Relaxed crystal structures

HfSb2S5 (R-3m), relaxed in r2SCAN+rVV10:
{"group": "R-3m", "cell": {"a": 3.774, "c": 46.059}, "sites": [["Hf", "3a", 0, 0, 0], ["Sb", "6c", 0, 0, 0.1264], ["S", "6c", 0, 0, 0.3631], ["S", "6c", 0, 0, 0.2391], ["S", "3b", 0, 0, 0.5]]}

Ti4Sb2S11 (P3), relaxed in r2SCAN+rVV10:
{"group": "P3", "cell": {"a": 6.78, "c": 10.18}, "sites": [["Ti", "3d", 0.1658, 0.3327, 0], ["Ti", "1c", "2/3", "1/3", -0.0028], ["S", "1a", 0, 0, 0.1423], ["S", "3d", 0.5009, 0.0015, 0.1396], ["S", "3d", 0.3321, 0.1669, 0.8617], ["S", "1b", "1/3", "2/3", 0.8628], ["Sb", "1b", "1/3", "2/3", 0.4323], ["Sb", "1c", "2/3", "1/3", 0.4357], ["S", "3d", 0.3918, -0.0024, 0.562]]}

Ti4Sb2Se3S8 (P3), relaxed in r2SCAN+rVV10:
{"group": "P3", "cell": {"a": 6.81, "c": 10.233}, "sites": [["Ti", "3d", 0.165, 0.3329, 0], ["Ti", "1c", "2/3", "1/3", -0.0037], ["S", "1a", 0, 0, 0.1403], ["S", "3d", 0.5007, 0.0014, 0.1382], ["S", "3d", 0.3325, 0.1669, 0.8625], ["S", "1b", "1/3", "2/3", 0.8633], ["Sb", "1b", "1/3", "2/3", 0.4211], ["Sb", "1c", "2/3", "1/3", 0.4264], ["Se", "3d", 0.354, -0.0036, 0.5567]]}

Hf4Sb2Te3S8 (P3), relaxed in r2SCAN+rVV10:
{"group": "P3", "cell": {"a": 7.249, "c": 10.832}, "sites": [["Hf", "3d", 0.1663, 0.3333, 0], ["Hf", "1c", "2/3", "1/3", -0.0023], ["S", "1a", 0, 0, 0.1344], ["S", "3d", 0.5002, 0.0005, 0.1333], ["S", "3d", 0.3331, 0.1673, 0.8672], ["S", "1b", "1/3", "2/3", 0.8671], ["Sb", "1b", "1/3", "2/3", 0.4126], ["Sb", "1c", "2/3", "1/3", 0.4186], ["Te", "3d", 0.3448, -0.0041, 0.5527]]}

ZrSbPS2 (R3m), relaxed in r2SCAN+rVV10:
{"group": "R3m", "cell": {"a": 3.689, "c": 31.141}, "sites": [["Zr", "3a", 0, 0, 0], ["S", "3a", 0, 0, 0.38], ["S", "3a", 0, 0, 0.6206], ["Sb", "3a", 0, 0, 0.8148], ["P", "3a", 0, 0, 0.1937]]}

Ti8Sb6Se9S16 (P1), relaxed in r2SCAN+rVV10:
{"group": "P1", "cell": {"a": 12.294, "b": 13.531, "c": 12.172, "alpha": 85.99, "beta": 106.13, "gamma": 73.21}, "sites": [["Ti", "1a", 0, 0, 0], ["Ti", "1a", 0.0027, 0.2483, 0.003], ["Ti", "1a", 0.0023, 0.5006, 0.0031], ["Ti", "1a", 0.0032, 0.7495, 0.006], ["Ti", "1a", 0.2493, 0.0624, -0.0033], ["Ti", "1a", 0.2517, 0.3109, -0.0004], ["Ti", "1a", 0.2504, 0.5626, -0.0008], ["Ti", "1a", 0.2521, 0.8114, 0.0028], ["Ti", "1a", 0.5006, 0.1249, -0.0022], ["Ti", "1a", 0.5012, 0.3745, -0.0005], ["Ti", "1a", 0.5012, 0.6246, -0.0002], ["Ti", "1a", 0.501, 0.8742, 0.0002], ["Ti", "1a", 0.752, 0.1866, 0.0023], ["Ti", "1a", 0.7525, 0.4376, 0.0029], ["Ti", "1a", 0.7529, 0.6868, 0.0044], ["Ti", "1a", 0.7513, 0.937, 0.0016], ["S", "1a", 0.2087, 0.1898, 0.1241], ["S", "1a", 0.2083, 0.4396, 0.1226], ["S", "1a", 0.2093, 0.6894, 0.125], ["S", "1a", 0.2079, 0.9413, 0.1226], ["S", "1a", 0.4561, 0.0037, 0.1215], ["S", "1a", 0.4574, 0.2524, 0.1229], ["S", "1a", 0.4557, 0.5028, 0.1212], ["S", "1a", 0.458, 0.7519, 0.123], ["S", "1a", 0.7072, 0.0655, 0.1255], ["S", "1a", 0.7063, 0.3154, 0.125], ["S", "1a", 0.7066, 0.5654, 0.1247], ["S", "1a", 0.706, 0.8154, 0.1239], ["S", "1a", 0.9585, 0.1272, 0.126], ["S", "1a", 0.9587, 0.3771, 0.1267], ["S", "1a", 0.9585, 0.6274, 0.1264], ["S", "1a", 0.9573, 0.8787, 0.1256], ["S", "1a", 0.795, 0.0596, 0.879], ["S", "1a", 0.7971, 0.3089, 0.8809], ["S", "1a", 0.796, 0.559, 0.8795], ["S", "1a", 0.7971, 0.8077, 0.8805], ["S", "1a", 0.0438, 0.1219, 0.8774], ["S", "1a", 0.0449, 0.372, 0.8799], ["S", "1a", 0.0442, 0.6218, 0.8784], ["S", "1a", 0.0449, 0.8704, 0.8802], ["S", "1a", 0.2947, 0.1841, 0.8762], ["S", "1a", 0.2944, 0.4341, 0.8757], ["S", "1a", 0.2941, 0.6845, 0.8763], ["S", "1a", 0.2951, 0.933, 0.8771], ["S", "1a", 0.5464, 0.2462, 0.8776], ["S", "1a", 0.5468, 0.496, 0.8773], ["S", "1a", 0.5459, 0.7459, 0.8765], ["S", "1a", 0.5469, 0.9961, 0.8781], ["Sb", "1a", 0.1819, 0.3266, 0.3975], ["Sb", "1a", 0.515, 0.3293, 0.3985], ["Sb", "1a", 0.8529, 0.3258, 0.4001], ["Sb", "1a", 0.3505, 0.4892, 0.6027], ["Sb", "1a", 0.6875, 0.4851, 0.6044], ["Sb", "1a", 1.0209, 0.4854, 0.6057], ["Sb", "1a", 0.249, 0.7979, 0.6025], ["Sb", "1a", 0.5822, 0.7969, 0.603], ["Sb", "1a", 0.9154, 0.7971, 0.6047], ["Sb", "1a", 0.2875, 1.0154, 0.3961], ["Sb", "1a", 0.62, 1.0182, 0.398], ["Sb", "1a", 0.9532, 1.0163, 0.3978], ["Se", "1a", -0.0159, 0.4841, 0.3845], ["Se", "1a", 0.3176, 0.4876, 0.3828], ["Se", "1a", 0.6546, 0.4845, 0.384], ["Se", "1a", 0.2662, 0.3285, 0.6178], ["Se", "1a", 0.5998, 0.3266, 0.6191], ["Se", "1a", 0.9353, 0.3252, 0.6209], ["Se", "1a", 0.1227, 0.1598, 0.4667], ["Se", "1a", 0.4544, 0.1607, 0.4655], ["Se", "1a", 0.7893, 0.1588, 0.4665], ["Se", "1a", 0.0623, 0.9516, 0.6183], ["Se", "1a", 0.3927, 0.9505, 0.617], ["Se", "1a", 0.7266, 0.9509, 0.6189], ["Se", "1a", 0.1916, 0.8604, 0.3818], ["Se", "1a", 0.5234, 0.8629, 0.3824], ["Se", "1a", 0.8584, 0.861, 0.3844], ["Se", "1a", 0.1422, 0.6507, 0.5332], ["Se", "1a", 0.4786, 0.6487, 0.5355], ["Se", "1a", 0.811, 0.6497, 0.5372]]}

Mo7Sb8S14 (P3), relaxed in r2SCAN+rVV10:
{"group": "P3", "cell": {"a": 8.355, "c": 11.691}, "sites": [["Mo", "1a", 0, 0, 0], ["Mo", "3d", 0.2854, 0.8569, -0.0021], ["Mo", "3d", 0.7139, 0.1427, -0.0026], ["S", "3d", 0.1917, 0.2393, 0.1326], ["S", "3d", 0.4758, 0.0961, 0.1305], ["S", "1b", "1/3", "2/3", 0.1317], ["S", "3d", 0.1898, 0.2365, 0.8656], ["S", "3d", 0.4754, 0.0945, 0.8635], ["S", "1b", "1/3", "2/3", 0.8638], ["Sb", "1a", 0, 0, 0.4317], ["Sb", "3d", 0.5086, -0.0011, 0.4299], ["Sb", "1c", "2/3", "1/3", 0.5652], ["Sb", "3d", 0.1585, 0.3352, 0.5664]]}

Ti4Sb2S11 (P-1), relaxed in r2SCAN+rVV10:
{"group": "P-1", "cell": {"a": 6.767, "b": 6.784, "c": 20.245, "alpha": 83.48, "beta": 97.47, "gamma": 119.91}, "sites": [["Sb", "2i", 0.0455, 0.6682, 0.0641], ["Sb", "2i", 0.3674, 0.3104, 0.0652], ["S", "2i", 0.1249, 0.9743, 0.1349], ["S", "2i", 0.7314, 0.3663, 0.1252], ["S", "2i", 0.3418, 0.5911, 0.1249], ["S", "2i", 0.1029, 0.1266, 0.2855], ["S", "2i", 0.6008, 0.1217, 0.2854], ["S", "2i", 0.104, 0.6239, 0.2851], ["S", "2i", 0.6067, 0.6238, 0.2853], ["Ti", "2i", -0.0365, 0.2768, 0.3561], ["Ti", "2i", 0.4597, 0.2782, 0.356], ["Ti", "2i", -0.0481, 0.7729, 0.356], ["Ti", "2i", 0.4554, 0.7821, 0.3559], ["S", "2i", 0.31, 0.4291, 0.4267], ["S", "2i", 0.811, 0.4323, 0.4267], ["S", "2i", 0.3139, 0.9305, 0.4266], ["S", "2i", 0.8123, 0.9306, 0.4266]]}

Ti4Sb2Se3S8 (P-1), relaxed in r2SCAN+rVV10:
{"group": "P-1", "cell": {"a": 6.808, "b": 6.818, "c": 20.432, "alpha": 83.2, "beta": 97.85, "gamma": 119.94}, "sites": [["Sb", "2i", 0.0413, 0.6692, 0.0612], ["Sb", "2i", 0.3647, 0.3122, 0.0632], ["Se", "2i", 0.0891, 0.9737, 0.1355], ["Se", "2i", 0.732, 0.3353, 0.1261], ["Se", "2i", 0.3736, 0.6252, 0.1251], ["S", "2i", 0.0985, 0.1266, 0.288], ["S", "2i", 0.5999, 0.1248, 0.288], ["S", "2i", 0.1024, 0.6275, 0.2875], ["S", "2i", 0.6024, 0.624, 0.2879], ["Ti", "2i", 0.9552, 0.2723, 0.3579], ["Ti", "2i", 0.4622, 0.2851, 0.3575], ["Ti", "2i", 0.9562, 0.7791, 0.3578], ["Ti", "2i", 0.4483, 0.7779, 0.3573], ["S", "2i", 0.3108, 0.4314, 0.4272], ["S", "2i", 0.8087, 0.4313, 0.4274], ["S", "2i", 0.3106, 0.9291, 0.4273], ["S", "2i", 0.8127, 0.9329, 0.4274]]}
